Relaxed structures from a DFT study of a Ga dangling bond (backed by three N) near the interface of SiO2 on the polar faces of GaN

They can include metastable forms and reference structures, such as a clean host or a free molecule. Learned potentials proposed many of the starting structures, and made any amorphous part.

A reaction's end (Ga79H7N75O73Si33, net moment 1 μB), relaxed in r2SCAN:
267
Lattice="11.4786 0 0 -0.4415 11.4701 0 0.483 -0.349 25.1699" pbc="T T T"
N 2.298 8.856 0.436
N 8.455 7.21 0.51
N 4.588 11.122 0.604
N 9.376 4.19 0.701
N 6.245 4.888 0.746
N 3.218 5.741 0.718
N 0.113 6.488 0.717
N 5.407 8.019 0.688
N 1.884 0.469 0.846
N 1.005 3.475 0.85
N 10.705 9.571 0.826
N 7.716 10.362 0.843
N 10.309 1.195 0.907
N 7.192 1.932 0.898
N 4.106 2.729 0.967
Ga 4.068 9.355 1.219
Ga 8.01 5.44 1.27
Ga 1.875 7.07 1.267
Ga 10.249 7.742 1.256
Ga 7.194 8.555 1.327
Ga 1.024 10.097 1.319
Ga 6.753 0.12 1.387
Ga 3.713 0.89 1.354
Ga 8.972 2.438 1.44
Ga 2.758 4.003 1.439
Ga 11.118 4.746 1.364
Ga 4.993 6.209 1.374
Ga 0.559 1.71 1.502
Ga 5.875 3.193 1.527
Ga 9.449 10.896 1.495
N 10.246 7.779 3.245
N 4.086 9.321 3.22
N 6.747 0.124 3.346
N 3.673 0.894 3.333
N 11.142 4.726 3.322
N 8.055 5.499 3.259
N 4.982 6.259 3.315
N 1.893 7.05 3.251
N 7.185 8.54 3.28
N 1.017 10.074 3.281
N 0.578 1.681 3.422
N 8.947 2.441 3.391
N 5.863 3.194 3.441
N 2.761 3.981 3.371
N 9.413 10.849 3.418
Ga 0.115 6.525 3.907
Ga 8.502 7.264 3.939
Ga 5.409 8.053 3.925
Ga 2.344 8.819 3.932
Ga 10.737 9.543 3.949
Ga 1.907 0.38 3.968
Ga 10.284 1.173 4.028
Ga 7.186 1.903 4.013
Ga 4.078 2.683 4.005
Ga 0.995 3.478 4.001
Ga 9.371 4.243 3.967
Ga 6.311 5.001 3.984
Ga 3.211 5.774 3.951
Ga 7.631 10.318 3.974
Ga 4.539 11.082 3.961
N 1.891 0.378 5.922
N 7.172 1.912 5.949
N 0.995 3.46 5.933
N 9.37 4.242 5.919
N 6.302 5.001 5.931
N 3.226 5.76 5.898
N 0.124 6.519 5.881
N 8.502 7.274 5.903
N 5.423 8.047 5.898
N 2.348 8.825 5.894
N 10.744 9.554 5.902
N 7.632 10.32 5.929
N 4.543 11.087 5.925
N 10.284 1.161 5.974
N 4.074 2.691 5.956
Ga 8.937 2.449 6.544
Ga 11.146 4.728 6.538
Ga 1.904 7.034 6.509
Ga 10.268 7.787 6.54
Ga 6.752 0.125 6.572
Ga 3.648 0.889 6.558
Ga 0.592 1.67 6.572
Ga 5.856 3.213 6.559
Ga 2.747 3.992 6.563
Ga 8.052 5.506 6.596
Ga 4.981 6.269 6.577
Ga 7.185 8.543 6.573
Ga 4.11 9.308 6.575
Ga 1.013 10.076 6.576
Ga 9.412 10.816 6.55
N 1.929 7.034 8.439
N 6.762 0.13 8.53
N 3.641 0.891 8.509
N 0.608 1.662 8.53
N 8.923 2.446 8.472
N 5.844 3.22 8.506
N 2.719 4.003 8.507
N 11.144 4.704 8.485
N 4.987 6.264 8.543
N 10.262 7.788 8.495
N 7.196 8.549 8.539
N 9.433 10.804 8.501
N 8.035 5.501 8.561
N 4.127 9.307 8.55
N 1.015 10.08 8.552
Ga 10.27 1.166 9.026
Ga 0.159 6.511 9.007
Ga 7.165 1.94 9.136
Ga 4.05 2.718 9.067
Ga 9.375 4.212 9.139
Ga 2.335 8.785 9.145
Ga 4.543 11.123 9.133
Ga 1.905 0.384 9.23
Ga 0.981 3.45 9.203
Ga 6.266 4.976 9.242
Ga 3.214 5.762 9.192
Ga 8.511 7.277 9.204
Ga 5.46 8.019 9.212
Ga 10.746 9.534 9.209
Ga 7.672 10.333 9.173
N 10.239 1.175 10.904
N 0.226 6.51 10.873
N 3.994 2.743 10.953
N 7.131 1.949 11.083
N 9.36 4.199 11.078
N 3.23 5.763 11.125
N 2.375 8.788 11.094
N 7.736 10.36 11.122
N 4.533 11.141 11.118
N 8.509 7.265 11.184
N 5.488 8.044 11.234
N 10.789 9.476 11.248
N 1.925 0.388 11.272
N 0.906 3.417 11.253
N 6.22 4.948 11.253
Ga 4.129 9.33 11.488
Ga 11.109 4.835 11.622
Ga 6.797 0.155 11.706
Ga 3.738 1.035 11.746
Ga 0.441 1.555 11.727
Ga 8.925 2.407 11.672
Ga 5.725 3.112 11.726
Ga 10.35 7.587 11.673
Ga 9.533 10.896 11.683
Ga 8.019 5.442 11.771
Ga 1.89 6.994 11.798
Ga 2.736 3.985 11.854
Ga 7.27 8.614 11.899
Ga 1.095 10.021 11.909
Ga 4.924 6.259 11.965
O 10.631 6.04 13.065
O 10.935 0.295 13.196
O 4.898 2.041 13.204
H 1.661 6.959 13.304
O 8.938 1.992 13.439
O 6.651 -0.141 13.453
O 8.175 5.315 13.564
O 7.394 8.95 13.694
O 1.461 9.778 13.664
O 4.827 6.372 13.791
H 1.694 0.835 14.12
H 1.991 1.509 14.245
Si 9.598 5.584 14.247
Si 9.815 0.924 14.264
Si 7.066 10.37 14.416
Si 4.961 2.446 14.798
O 8.487 11.129 14.78
O 6.072 3.645 14.869
O 3.197 8.104 14.88
Si 2.39 9.504 14.937
O 10.122 4.252 14.974
O 3.536 10.666 14.958
Si 3.938 6.684 15.103
O 3.5 2.982 15.25
O 2.787 5.522 15.262
O 9.625 6.838 15.274
O 10.592 1.683 15.464
O 0.974 3.528 15.68
O 6.089 10.264 15.72
O 5.391 1.228 15.761
Si 10.888 3.21 15.936
Si 2.485 4.066 15.897
O 7.374 5.847 16.035
Si 4.722 11.101 15.982
Si 6.786 4.317 16.163
O 1.542 9.55 16.301
Si 8.522 6.953 16.438
O 4.769 6.773 16.533
O 7.909 3.294 16.703
O 8.185 8.531 16.654
O 10.505 9.874 16.853
O 5.63 4.441 17.3
O 10.353 3.347 17.477
O 2.659 4.15 17.478
Si 0.498 9.588 17.507
Si 9.024 9.656 17.485
O 4.218 10.805 17.489
O 8.117 10.983 17.68
Si 5.273 5.933 17.852
O 9.123 6.479 17.865
Si 8.821 3.204 18.05
O 0.52 8.164 18.301
O 0.919 10.791 18.528
O 6.606 6.438 18.676
O 8.567 1.823 18.834
Si 2.756 4.87 18.904
O 4.074 5.821 18.926
Si 4.875 -0.186 19.021
Si 8.01 0.317 18.993
O 9.374 9.195 19.006
O 6.419 0.264 19.139
O 8.357 4.369 19.087
Si 8.139 5.979 19.057
O 1.461 5.798 19.188
O 3.991 1.151 19.279
Si 0.991 7.294 19.59
O 2.9 3.646 19.927
O 4.028 10.038 20.004
Si 1.198 -0.144 20.059
O 2.269 8.038 20.239
O 1.645 1.396 20.283
Si 3.125 2.094 20.283
O 8.149 11.077 20.339
Si 9.432 10.102 20.357
O 8.598 6.628 20.454
O 10.696 11.1 20.475
O 11.233 7.125 20.646
Si 2.872 9.368 20.939
O 1.682 10.458 21.054
Si 9.773 7.362 21.296
O 9.488 8.95 21.475
O 3.959 2.198 21.661
O 5.342 0.036 22.329
O 3.248 8.925 22.464
Si 4.83 1.478 22.8
O 9.662 6.751 22.819
O 5.73 8.959 23.407
O 4.919 4.467 23.507
O 11.062 4.589 23.54
O 1.122 7.647 23.505
O 6.049 2.236 23.566
O 9.777 2.227 23.616
O 8.364 4.415 23.631
O 2.326 5.041 23.559
O 1.117 1.187 23.726
O 6.973 6.562 23.653
O 7.786 -0.248 23.799
O 4.276 6.908 23.8
O 8.321 8.635 23.826
Si 2.292 8.7 23.776
Ga 5.597 10.701 23.777
O 9.911 10.652 23.822
O 3.695 1.041 23.945
Ga 0.761 5.898 23.926
Si 8.529 7.048 23.938
O 1.647 10.2 23.868
Si 9.791 3.767 24.046
Ga 6.604 4.002 23.966
Ga 10.853 0.892 24.103
Si 3.776 5.381 24.091
Si 5.735 7.558 24.087
Si 8.444 10.169 24.241
Si 2.311 0.28 24.255
H 7.647 1.552 25.042
H 1.498 3.073 24.996
H 11.132 9.341 24.979
H 4.667 2.404 25.122

A reaction's end (Ga79H7N75O73Si33, net moment 1 μB), relaxed in r2SCAN:
267
Lattice="11.4786 0 0 -0.4415 11.4701 0 0.483 -0.349 25.1699" pbc="T T T"
N 2.313 8.873 0.431
N 8.469 7.226 0.511
N 4.607 11.139 0.602
N 9.392 4.205 0.697
N 6.261 4.904 0.74
N 3.234 5.757 0.714
N 0.127 6.503 0.716
N 5.422 8.038 0.685
N 1.901 0.485 0.844
N 1.022 3.492 0.846
N 10.722 9.589 0.823
N 7.734 10.38 0.842
N 10.327 1.21 0.903
N 7.211 1.948 0.893
N 4.125 2.746 0.963
Ga 4.083 9.373 1.215
Ga 3.731 0.907 1.348
Ga 8.027 5.455 1.266
Ga 1.892 7.087 1.259
Ga 10.265 7.761 1.252
Ga 7.21 8.574 1.325
Ga 1.041 10.114 1.317
Ga 6.771 0.137 1.388
Ga 8.991 2.453 1.435
Ga 2.776 4.019 1.433
Ga 11.133 4.762 1.361
Ga 5.012 6.226 1.366
Ga 0.576 1.727 1.498
Ga 5.895 3.209 1.522
Ga 9.467 10.913 1.495
N 1.913 7.073 3.241
N 10.264 7.802 3.242
N 4.106 9.342 3.217
N 6.768 0.144 3.349
N 3.693 0.912 3.327
N 11.16 4.745 3.319
N 8.075 5.516 3.254
N 5.005 6.279 3.306
N 7.206 8.561 3.278
N 1.035 10.095 3.279
N 0.598 1.7 3.418
N 8.969 2.458 3.386
N 5.888 3.211 3.436
N 2.784 4 3.367
N 9.433 10.87 3.418
Ga 3.233 5.797 3.935
Ga 0.135 6.548 3.894
Ga 8.521 7.282 3.933
Ga 5.429 8.074 3.917
Ga 2.363 8.841 3.927
Ga 1.927 0.4 3.964
Ga 10.305 1.193 4.027
Ga 7.212 1.923 4.015
Ga 4.104 2.698 3.996
Ga 1.016 3.496 3.994
Ga 9.388 4.258 3.963
Ga 6.332 5.018 3.978
Ga 10.757 9.566 3.951
Ga 7.653 10.339 3.976
Ga 4.559 11.103 3.961
N 1.913 0.402 5.917
N 4.106 2.706 5.945
N 1.019 3.484 5.927
N 9.386 4.255 5.915
N 6.326 5.019 5.925
N 3.253 5.791 5.88
N 0.146 6.549 5.864
N 8.523 7.291 5.897
N 5.447 8.073 5.888
N 2.368 8.853 5.89
N 10.765 9.583 5.906
N 7.659 10.344 5.933
N 4.563 11.112 5.926
N 10.31 1.183 5.973
N 7.205 1.934 5.953
Ga 2.786 4.018 6.526
Ga 11.162 4.76 6.509
Ga 1.926 7.06 6.493
Ga 10.287 7.812 6.528
Ga 6.775 0.148 6.571
Ga 3.665 0.911 6.563
Ga 0.615 1.69 6.569
Ga 8.97 2.462 6.563
Ga 5.885 3.231 6.557
Ga 8.075 5.523 6.593
Ga 5.009 6.294 6.561
Ga 7.209 8.565 6.566
Ga 4.133 9.331 6.569
Ga 1.036 10.105 6.581
Ga 9.436 10.848 6.565
N 11.154 4.75 8.447
N 1.951 7.063 8.422
N 6.783 0.153 8.527
N 3.649 0.915 8.517
N 0.637 1.696 8.529
N 8.967 2.45 8.499
N 5.879 3.235 8.506
N 2.775 4.037 8.457
N 5.025 6.29 8.523
N 10.278 7.816 8.479
N 7.222 8.569 8.531
N 4.151 9.329 8.543
N 9.46 10.844 8.52
N 8.061 5.514 8.562
N 1.038 10.117 8.561
Ga 0.178 6.547 8.989
Ga 10.329 1.193 9.101
Ga 7.198 1.954 9.146
Ga 4.078 2.739 9.056
Ga 1.02 3.503 9.093
Ga 9.405 4.226 9.138
Ga 2.359 8.813 9.135
Ga 4.561 11.15 9.125
Ga 6.288 4.995 9.237
Ga 3.25 5.796 9.153
Ga 8.534 7.294 9.194
Ga 5.485 8.042 9.202
Ga 10.768 9.556 9.2
Ga 7.69 10.354 9.164
Ga 1.912 0.423 9.279
N 4.017 2.763 10.941
N 0.238 6.583 10.857
N 10.331 1.181 10.989
N 1.045 3.79 11.022
N 7.168 1.956 11.098
N 9.393 4.199 11.087
N 3.288 5.815 11.073
N 2.412 8.797 11.085
N 7.732 10.362 11.111
N 4.547 11.17 11.1
N 8.525 7.271 11.177
N 5.509 8.065 11.226
N 10.805 9.49 11.223
N 1.934 0.386 11.333
N 6.239 4.959 11.255
Ga 4.159 9.362 11.48
Ga 11.103 4.916 11.607
Ga 6.807 0.164 11.718
Ga 8.977 2.398 11.705
Ga 5.751 3.114 11.722
Ga 10.355 7.631 11.67
Ga 9.51 10.863 11.676
Ga 3.749 1.055 11.755
Ga 2.815 4.06 11.779
Ga 8.038 5.446 11.767
Ga 1.929 7.007 11.773
Ga 7.282 8.616 11.891
Ga 1.119 9.995 11.901
Ga 4.953 6.291 11.964
Ga 0.412 1.345 12.13
H 0.683 2.506 13.107
O 10.648 6.06 13.073
O 4.889 2.017 13.196
O 10.799 0.058 13.295
H 2.809 3.985 13.296
H 1.72 6.889 13.278
O 8.89 1.885 13.449
O 6.147 11.213 13.434
O 8.197 5.294 13.557
O 7.426 8.906 13.691
O 1.411 9.69 13.658
O 4.793 6.382 13.79
Si 9.618 5.556 14.248
Si 9.728 0.827 14.326
Si 7.002 10.29 14.435
Si 4.949 2.388 14.803
O 6.045 3.604 14.87
O 10.14 4.202 14.935
O 3.136 8.054 14.943
Si 2.331 9.458 14.946
O 8.353 11.105 14.905
O 3.462 10.637 14.953
Si 3.917 6.648 15.126
O 3.494 2.872 15.317
O 2.813 5.447 15.312
O 9.631 6.786 15.3
O 10.559 1.621 15.467
O 5.419 1.15 15.722
O 0.969 3.458 15.694
O 5.986 10.132 15.701
Si 10.878 3.152 15.919
Si 2.482 3.983 15.925
O 7.363 5.8 16.031
Si 4.667 11.041 15.969
Si 6.764 4.276 16.164
O 1.474 9.543 16.3
Si 8.507 6.906 16.444
O 4.773 6.746 16.542
O 8.153 8.482 16.647
O 7.887 3.249 16.696
O 10.445 9.87 16.862
O 5.61 4.402 17.302
O 10.331 3.31 17.456
O 2.63 4.072 17.51
Si 0.441 9.587 17.511
Si 8.964 9.624 17.484
O 4.168 10.796 17.486
O 8.025 10.925 17.687
Si 5.255 5.893 17.86
O 9.102 6.443 17.875
Si 8.804 3.161 18.04
O 0.477 8.167 18.312
O 0.87 10.795 18.525
O 6.588 6.388 18.692
O 8.555 1.778 18.821
Si 2.72 4.84 18.911
O 4.048 5.778 18.923
Si 4.823 -0.179 19.013
Si 7.956 0.288 18.995
O 9.321 9.165 19.005
O 6.364 0.278 19.143
O 8.345 4.324 19.083
Si 8.123 5.934 19.066
O 1.432 5.789 19.156
O 3.935 1.157 19.264
Si 0.969 7.281 19.58
O 2.833 3.64 19.969
O 3.978 10.05 20.001
Si 1.148 -0.163 20.064
O 2.259 8.01 20.226
O 1.612 1.368 20.32
Si 3.084 2.085 20.295
O 8.091 11.043 20.34
Si 9.384 10.079 20.351
O 8.591 6.581 20.463
O 10.64 11.089 20.463
O 11.222 7.108 20.648
Si 2.835 9.352 20.928
O 1.615 10.407 21.047
Si 9.76 7.341 21.293
O 9.459 8.926 21.467
O 3.954 2.188 21.653
O 5.354 0.044 22.326
O 3.239 8.922 22.449
Si 4.84 1.486 22.791
O 9.666 6.751 22.825
O 5.737 8.975 23.401
O 4.931 4.481 23.502
O 11.077 4.599 23.536
O 1.12 7.666 23.513
O 6.059 2.25 23.551
O 9.792 2.238 23.614
O 8.376 4.421 23.627
O 2.338 5.061 23.556
O 1.135 1.204 23.725
O 6.984 6.576 23.653
O 7.804 -0.234 23.795
O 4.29 6.924 23.798
O 8.332 8.649 23.831
Si 2.296 8.713 23.773
Ga 5.615 10.716 23.773
O 9.928 10.663 23.817
O 3.713 1.055 23.946
Ga 0.77 5.912 23.924
Si 8.539 7.063 23.942
O 1.664 10.218 23.865
Si 9.805 3.778 24.041
Ga 6.616 4.014 23.958
Ga 10.871 0.904 24.098
Si 3.789 5.397 24.086
Si 5.747 7.575 24.083
Si 8.461 10.184 24.24
Si 2.327 0.296 24.254
H 7.667 1.564 25.037
H 1.514 3.091 24.992
H 11.149 9.361 24.976
H 4.685 2.419 25.117

A reaction's end (Ga79H7N75O73Si33, net moment 1 μB), relaxed in r2SCAN:
267
Lattice="11.4786 0 0 -0.4415 11.4701 0 0.483 -0.349 25.1699" pbc="T T T"
N 2.309 8.847 0.427
N 8.466 7.203 0.503
N 4.6 11.114 0.597
N 9.387 4.183 0.693
N 6.256 4.881 0.738
N 3.228 5.733 0.711
N 0.124 6.48 0.71
N 5.418 8.011 0.679
N 1.895 0.462 0.839
N 1.016 3.468 0.842
N 10.716 9.563 0.818
N 7.728 10.354 0.836
N 10.32 1.188 0.899
N 7.203 1.925 0.89
N 4.117 2.723 0.96
Ga 10.26 7.735 1.249
Ga 4.078 9.347 1.211
Ga 3.725 0.883 1.345
Ga 8.021 5.433 1.262
Ga 1.886 7.062 1.26
Ga 7.205 8.548 1.32
Ga 1.036 10.089 1.311
Ga 6.765 0.113 1.379
Ga 8.983 2.431 1.431
Ga 2.769 3.996 1.431
Ga 11.128 4.739 1.357
Ga 5.004 6.202 1.366
Ga 0.57 1.703 1.494
Ga 5.886 3.186 1.519
Ga 9.461 10.888 1.488
N 1.903 7.044 3.243
N 10.256 7.772 3.238
N 4.097 9.314 3.212
N 6.758 0.117 3.338
N 3.684 0.887 3.325
N 11.152 4.721 3.314
N 8.065 5.493 3.251
N 4.992 6.253 3.306
N 7.196 8.533 3.273
N 1.027 10.066 3.273
N 0.589 1.675 3.413
N 8.958 2.435 3.382
N 5.874 3.188 3.433
N 2.772 3.975 3.364
N 9.424 10.842 3.411
Ga 3.221 5.768 3.943
Ga 0.125 6.52 3.9
Ga 8.513 7.258 3.933
Ga 5.419 8.046 3.917
Ga 2.354 8.812 3.925
Ga 10.748 9.536 3.942
Ga 1.917 0.373 3.958
Ga 10.294 1.167 4.019
Ga 7.198 1.896 4.003
Ga 4.089 2.676 3.996
Ga 1.005 3.471 3.993
Ga 9.381 4.237 3.959
Ga 6.322 4.995 3.975
Ga 7.642 10.311 3.966
Ga 4.55 11.075 3.952
N 1.901 0.372 5.91
N 7.184 1.906 5.939
N 4.085 2.685 5.947
N 1.004 3.455 5.924
N 9.379 4.238 5.91
N 6.312 4.997 5.922
N 3.236 5.756 5.89
N 0.134 6.515 5.874
N 8.512 7.269 5.897
N 5.432 8.041 5.89
N 2.357 8.819 5.888
N 10.754 9.548 5.895
N 7.643 10.314 5.921
N 4.554 11.08 5.915
N 10.294 1.155 5.965
Ga 3.659 0.881 6.544
Ga 8.948 2.445 6.535
Ga 5.869 3.209 6.545
Ga 11.156 4.724 6.53
Ga 1.913 7.029 6.503
Ga 10.278 7.782 6.536
Ga 9.422 10.811 6.542
Ga 6.763 0.12 6.563
Ga 0.602 1.663 6.561
Ga 2.758 3.987 6.552
Ga 8.062 5.501 6.589
Ga 4.99 6.264 6.57
Ga 7.194 8.539 6.566
Ga 4.12 9.302 6.567
Ga 1.022 10.072 6.569
N 1.938 7.03 8.434
N 6.773 0.126 8.521
N 3.651 0.882 8.494
N 0.617 1.655 8.518
N 8.934 2.443 8.463
N 5.861 3.218 8.49
N 2.73 3.998 8.495
N 11.153 4.703 8.475
N 4.995 6.259 8.537
N 10.27 7.784 8.492
N 7.203 8.545 8.533
N 4.137 9.302 8.542
N 1.022 10.078 8.546
N 9.442 10.799 8.493
N 8.043 5.497 8.554
Ga 10.279 1.161 9.015
Ga 4.067 2.708 9.038
Ga 0.168 6.508 9.005
Ga 7.177 1.937 9.125
Ga 9.385 4.21 9.131
Ga 2.344 8.784 9.135
Ga 4.555 11.118 9.122
Ga 1.916 0.382 9.221
Ga 0.989 3.444 9.185
Ga 6.274 4.972 9.236
Ga 3.222 5.757 9.185
Ga 8.516 7.273 9.198
Ga 5.467 8.013 9.208
Ga 10.754 9.531 9.206
Ga 7.682 10.329 9.166
N 10.246 1.173 10.893
N 4.025 2.724 10.918
N 0.232 6.514 10.874
N 7.145 1.947 11.073
N 9.37 4.2 11.073
N 3.232 5.754 11.124
N 2.382 8.794 11.082
N 7.748 10.358 11.116
N 4.547 11.136 11.107
N 0.916 3.415 11.213
N 8.505 7.263 11.174
N 5.491 8.037 11.233
N 10.796 9.478 11.248
N 1.938 0.391 11.276
N 6.225 4.947 11.251
Ga 4.137 9.329 11.48
Ga 11.118 4.838 11.611
Ga 6.809 0.154 11.695
Ga 3.755 1.032 11.735
Ga 0.448 1.559 11.709
Ga 8.936 2.408 11.663
Ga 5.739 3.108 11.716
Ga 10.344 7.59 11.674
Ga 9.546 10.9 11.681
Ga 2.766 3.951 11.807
Ga 8.025 5.441 11.772
Ga 1.9 7.002 11.779
Ga 7.274 8.613 11.89
Ga 1.103 10.023 11.911
Ga 4.925 6.253 11.973
O 10.562 6.091 13.038
O 10.972 0.333 13.193
O 4.903 2.038 13.191
H 1.678 7.009 13.289
O 6.662 -0.136 13.443
O 8.953 2.005 13.432
H 1.119 4.394 13.573
O 8.16 5.274 13.569
H 0.984 5.114 13.716
O 7.399 8.95 13.686
O 1.47 9.767 13.66
O 4.8 6.378 13.801
Si 9.576 5.59 14.246
Si 9.833 0.939 14.256
Si 7.08 10.375 14.403
Si 4.943 2.435 14.788
O 8.509 11.13 14.751
O 6.032 3.654 14.88
O 3.16 8.08 14.924
Si 2.386 9.501 14.943
O 3.551 10.645 14.946
O 10.17 4.281 14.971
Si 3.928 6.673 15.13
O 3.465 2.931 15.233
O 2.806 5.486 15.319
O 9.597 6.842 15.274
O 10.579 1.699 15.474
O 5.393 1.222 15.746
O 6.106 10.27 15.712
O 0.98 3.495 15.798
Si 2.501 4.022 15.945
Si 10.879 3.219 15.964
O 7.356 5.846 16.036
Si 4.731 11.094 15.972
Si 6.763 4.318 16.169
O 1.533 9.586 16.3
Si 8.503 6.952 16.445
O 4.769 6.779 16.553
O 7.889 3.292 16.698
O 8.171 8.529 16.666
O 10.493 9.873 16.851
O 5.626 4.446 17.323
O 10.319 3.359 17.492
O 2.736 4.097 17.518
Si 0.488 9.596 17.504
Si 9.015 9.655 17.489
O 4.221 10.806 17.479
O 8.11 10.983 17.684
Si 5.268 5.939 17.872
O 9.112 6.47 17.866
Si 8.788 3.204 18.056
O 0.521 8.164 18.286
O 0.901 10.793 18.535
O 6.601 6.454 18.688
O 8.543 1.823 18.839
Si 2.768 4.86 18.926
Si 4.863 -0.183 19.013
Si 7.998 0.312 18.998
O 4.078 5.822 18.955
O 9.374 9.197 19.009
O 6.408 0.26 19.145
O 8.322 4.368 19.093
Si 8.129 5.979 19.063
O 1.463 5.791 19.155
O 3.981 1.158 19.268
Si 0.992 7.286 19.57
O 2.884 3.652 19.972
O 4.01 10.042 19.993
Si 1.188 -0.148 20.068
O 2.269 8.026 20.225
O 1.647 1.388 20.3
Si 3.124 2.092 20.291
O 8.139 11.07 20.342
Si 9.429 10.102 20.361
O 8.601 6.625 20.457
O 10.684 11.11 20.485
O 11.236 7.115 20.629
Si 2.864 9.358 20.93
O 1.665 10.437 21.055
Si 9.782 7.358 21.291
O 9.498 8.945 21.474
O 3.976 2.185 21.658
O 5.356 0.025 22.324
O 3.252 8.913 22.451
Si 4.846 1.466 22.796
O 9.677 6.746 22.815
O 5.739 8.949 23.397
O 4.929 4.457 23.501
O 11.074 4.58 23.531
O 1.13 7.639 23.498
O 6.064 2.226 23.561
O 9.788 2.219 23.609
O 8.375 4.407 23.623
O 2.337 5.034 23.552
O 6.985 6.553 23.645
O 1.13 1.179 23.719
O 7.798 -0.257 23.792
O 4.288 6.899 23.791
O 8.33 8.626 23.821
Si 2.301 8.691 23.768
O 9.923 10.643 23.816
Ga 5.61 10.689 23.771
O 3.709 1.03 23.94
Ga 0.771 5.89 23.919
Si 8.541 7.041 23.932
O 1.659 10.192 23.863
Si 9.802 3.759 24.038
Ga 6.616 3.994 23.959
Ga 10.866 0.884 24.095
Si 3.786 5.372 24.083
Si 5.746 7.549 24.078
Si 2.323 0.272 24.249
Si 8.456 10.16 24.235
H 7.657 1.544 25.034
H 1.509 3.067 24.988
H 11.143 9.333 24.971
H 4.677 2.398 25.114
